Relaxed structures: Ti5P3

One point defect at a time was put into Ti5P3: Ti vacancy (5-fold site); P interstitial; H interstitial. The perfect cell has 32 atoms. Its lattice was held, and the atoms relaxed.

A neutral Ti vacancy (5-fold site) in Ti5P3 (P63/mcm), 32-atom cell, relaxed in r2SCAN:
{"group": "Amm2", "cell": {"a": 10.098, "b": 12.581, "c": 7.263}, "sites": [["P", "2a", 0, 0, 0.6176], ["P", "2b", 0.5, 0, 0.6213], ["P", "4c", 0.2559, 0, 0.3802], ["P", "4d", 0, 0.1848, 0.1925], ["P", "4e", 0.5, 0.1916, 0.1923], ["P", "8f", 0.2502, 0.1922, 0.8074], ["Ti", "2b", 0.5, 0, 0.26], ["Ti", "4c", 0.2486, 0, 0.7444], ["Ti", "4d", 0, 0.1313, 0.8679], ["Ti", "4e", 0.5, 0.1314, 0.8714], ["Ti", "8f", 0.1258, 0.1648, 0.5], ["Ti", "8f", 0.2484, 0.1287, 0.1288], ["Ti", "8f", 0.3757, 0.1658, 0.5005]]}

A neutral Ti vacancy (5-fold site) in Ti5P3 (P63/mcm), 32-atom cell, relaxed in PBEsol:
{"group": "Amm2", "cell": {"a": 9.999, "b": 12.478, "c": 7.204}, "sites": [["P", "2a", 0, 0, 0.3816], ["P", "2b", 0.5, 0, 0.3864], ["P", "4c", 0.2454, 0, 0.6175], ["P", "4d", 0, 0.1926, 0.8065], ["P", "4e", 0.5, 0.1857, 0.8064], ["P", "8f", 0.2496, 0.1928, 0.1931], ["Ti", "2a", 0, 0, 0.7415], ["Ti", "4c", 0.2516, 0, 0.256], ["Ti", "4d", 0, 0.1302, 0.1277], ["Ti", "4e", 0.5, 0.1298, 0.1318], ["Ti", "8f", 0.1244, 0.1661, 0.4994], ["Ti", "8f", 0.2508, 0.128, 0.8717], ["Ti", "8f", 0.3744, 0.1657, 0.4996]]}

A neutral P interstitial in Ti5P3 (P63/mcm), 32-atom cell, relaxed in r2SCAN:
{"group": "P-31m", "cell": {"a": 7.263, "c": 10.098}, "sites": [["P", "1b", 0, 0, 0.5], ["P", "6k", 0, 0.3837, 0.8773], ["P", "6k", 0, 0.3903, 0.37], ["Ti", "2c", "1/3", "2/3", 0], ["Ti", "2d", "1/3", "2/3", 0.5], ["Ti", "4h", "1/3", "2/3", 0.2475], ["Ti", "6k", 0, 0.2583, 0.1261], ["Ti", "6k", 0, 0.2619, 0.6331]]}

A neutral P interstitial in Ti5P3 (P63/mcm), 32-atom cell, relaxed in PBEsol:
{"group": "P-31m", "cell": {"a": 7.204, "c": 9.999}, "sites": [["P", "1b", 0, 0, 0.5], ["P", "6k", 0, 0.3858, 0.8772], ["P", "6k", 0, 0.3902, 0.3708], ["Ti", "2c", "1/3", "2/3", 0], ["Ti", "2d", "1/3", "2/3", 0.5], ["Ti", "4h", "1/3", "2/3", 0.2477], ["Ti", "6k", 0, 0.2567, 0.1256], ["Ti", "6k", 0, 0.2622, 0.6331]]}

A neutral H interstitial in Ti5P3 (P63/mcm), 32-atom cell, relaxed in r2SCAN:
{"group": "P-31m", "cell": {"a": 7.263, "c": 10.098}, "sites": [["H", "1b", 0, 0, 0.5], ["P", "6k", 0, 0.3835, 0.875], ["P", "6k", 0, 0.3863, 0.3746], ["Ti", "2c", "1/3", "2/3", 0], ["Ti", "2d", "1/3", "2/3", 0.5], ["Ti", "4h", "1/3", "2/3", 0.2497], ["Ti", "6k", 0, 0.2563, 0.6235], ["Ti", "6k", 0, 0.2577, 0.125]]}

A neutral H interstitial in Ti5P3 (P63/mcm), 32-atom cell, relaxed in PBEsol:
{"group": "P-31m", "cell": {"a": 7.204, "c": 9.999}, "sites": [["H", "1b", 0, 0, 0.5], ["P", "6k", 0, 0.3855, 0.8748], ["P", "6k", 0, 0.3878, 0.3749], ["Ti", "2c", "1/3", "2/3", 0], ["Ti", "2d", "1/3", "2/3", 0.5], ["Ti", "4h", "1/3", "2/3", 0.2498], ["Ti", "6k", 0, 0.2546, 0.6241], ["Ti", "6k", 0, 0.2563, 0.1247]]}
